Relaxed crystal structures

Sc3Bi2Se (Fddd), relaxed in r2SCAN:
{"group": "Fddd", "origin": 2, "cell": {"a": 8.266, "b": 11.684, "c": 24.649}, "sites": [["Sc", "16e", 0.3572, 0.125, 0.125], ["Sc", "32h", 0.117, 0.369, 0.2115], ["Bi", "16g", 0.125, 0.125, 0.3769], ["Bi", "16g", 0.125, 0.125, 0.5439], ["Se", "16g", 0.125, 0.125, 0.0416]]}

CsSc2Se3 (P-3m1), relaxed in r2SCAN:
{"group": "P-3m1", "cell": {"a": 3.965, "c": 11.46}, "sites": [["Cs", "1a", 0, 0, 0], ["Se", "2d", "1/3", "2/3", 0.234], ["Sc", "2d", "2/3", "1/3", 0.3607], ["Se", "1b", 0, 0, 0.5]]}

Cs2Sc6Se9 (P-31m), relaxed in r2SCAN:
{"group": "P-31m", "cell": {"a": 6.759, "c": 11.723}, "sites": [["Cs", "2c", "1/3", "2/3", 0], ["Se", "6k", 0.3316, 0, 0.2359], ["Sc", "6k", 0.6664, 0, 0.358], ["Se", "1b", 0, 0, 0.5], ["Se", "2d", "1/3", "2/3", 0.5]]}

Rb2Sc6Se9 (P-31m), relaxed in r2SCAN:
{"group": "P-31m", "cell": {"a": 6.747, "c": 11.325}, "sites": [["Rb", "2c", "1/3", "2/3", 0], ["Se", "6k", 0.3318, 0, 0.2261], ["Sc", "6k", 0.6664, 0, 0.353], ["Se", "1b", 0, 0, 0.5], ["Se", "2d", "1/3", "2/3", 0.5]]}

CsSc4Se6 (P2/m), relaxed in r2SCAN:
{"group": "P2/m", "cell": {"a": 6.682, "b": 3.907, "c": 11.863, "beta": 89.44}, "sites": [["Cs", "1c", 0, 0, 0.5], ["Sc", "2m", 0.3331, 0, 0.142], ["Sc", "2n", 0.17, 0.5, 0.856], ["Se", "1a", 0, 0, 0], ["Se", "1e", 0.5, 0.5, 0], ["Se", "2m", 0.3378, 0, 0.7372], ["Se", "2n", 0.1647, 0.5, 0.2617]]}

CsSc4Se6 (P2/m), relaxed in PBEsol:
{"group": "P2/m", "cell": {"a": 6.58, "b": 3.85, "c": 11.688, "beta": 89.5}, "sites": [["Cs", "1c", 0, 0, 0.5], ["Sc", "2m", 0.3336, 0, 0.1417], ["Sc", "2n", 0.1693, 0.5, 0.8561], ["Se", "1a", 0, 0, 0], ["Se", "1e", 0.5, 0.5, 0], ["Se", "2m", 0.3375, 0, 0.7343], ["Se", "2n", 0.166, 0.5, 0.2648]]}

CsSc6Se8 (P2/m), relaxed in r2SCAN:
{"group": "P2/m", "cell": {"a": 6.69, "b": 3.9, "c": 15.133, "beta": 98.04}, "sites": [["Cs", "1c", 0, 0, 0.5], ["Sc", "1d", 0.5, 0, 0], ["Sc", "1b", 0, 0.5, 0], ["Se", "2m", 0.8675, 0, 0.1058], ["Se", "2n", 0.3674, 0.5, 0.1055], ["Sc", "2m", 0.2381, 0, 0.2164], ["Sc", "2n", 0.7348, 0.5, 0.2175], ["Se", "2m", 0.5995, 0, 0.3121], ["Se", "2n", 0.1016, 0.5, 0.3112]]}

CsSc4Se6 (Pmm2), relaxed in r2SCAN:
{"group": "Pmm2", "cell": {"a": 3.914, "b": 11.88, "c": 6.689}, "sites": [["Cs", "1b", 0, 0.5, 0], ["Se", "1a", 0, 0, -0.0079], ["Se", "1c", 0.5, 0, 0.4912], ["Sc", "2g", 0, 0.1452, 0.3269], ["Sc", "2h", 0.5, 0.1463, 0.8241], ["Se", "2g", 0, 0.2633, 0.659], ["Se", "2h", 0.5, 0.2629, 0.161]]}

BaSc6Se9 (P-62m), relaxed in r2SCAN:
{"group": "P-62m", "cell": {"a": 6.708, "c": 10.968}, "sites": [["Ba", "1a", 0, 0, 0], ["Se", "6i", 0.3351, 0, 0.2138], ["Sc", "6i", 0.6665, 0, 0.3439], ["Se", "1b", 0, 0, 0.5], ["Se", "2d", "1/3", "2/3", 0.5]]}

CsSc4Se6 (Pmm2), relaxed in r2SCAN:
{"group": "Pmm2", "cell": {"a": 7.766, "b": 11.985, "c": 6.723}, "sites": [["Cs", "1b", 0, 0.5, 0], ["Cs", "1d", 0.5, 0.5, 0.3754], ["Se", "1a", 0, 0, 0.0192], ["Se", "1c", 0.5, 0, 0.0186], ["Se", "2e", 0.2492, 0, 0.5183], ["Sc", "2g", 0, 0.145, 0.3517], ["Sc", "2h", 0.5, 0.1427, 0.353], ["Sc", "4i", 0.2498, 0.1452, 0.8513], ["Se", "2g", 0, 0.2611, 0.6832], ["Se", "2h", 0.5, 0.2603, 0.687], ["Se", "4i", 0.2508, 0.2619, 0.1855]]}

CsSc4Se6 (C2/m), relaxed in r2SCAN:
{"group": "C2/m", "cell": {"a": 6.732, "b": 11.658, "c": 14.991, "beta": 98.62}, "sites": [["Cs", "4h", 0, 0.1668, 0.5], ["Sc", "4g", 0, 0.3336, 0], ["Se", "4i", 0.3708, 0, 0.1053], ["Se", "8j", 0.3675, 0.3323, 0.1051], ["Sc", "4i", 0.7394, 0, 0.2156], ["Sc", "8j", 0.7384, 0.3331, 0.2156], ["Se", "4i", 0.1064, 0, 0.3133], ["Se", "8j", 0.1037, 0.3342, 0.313]]}
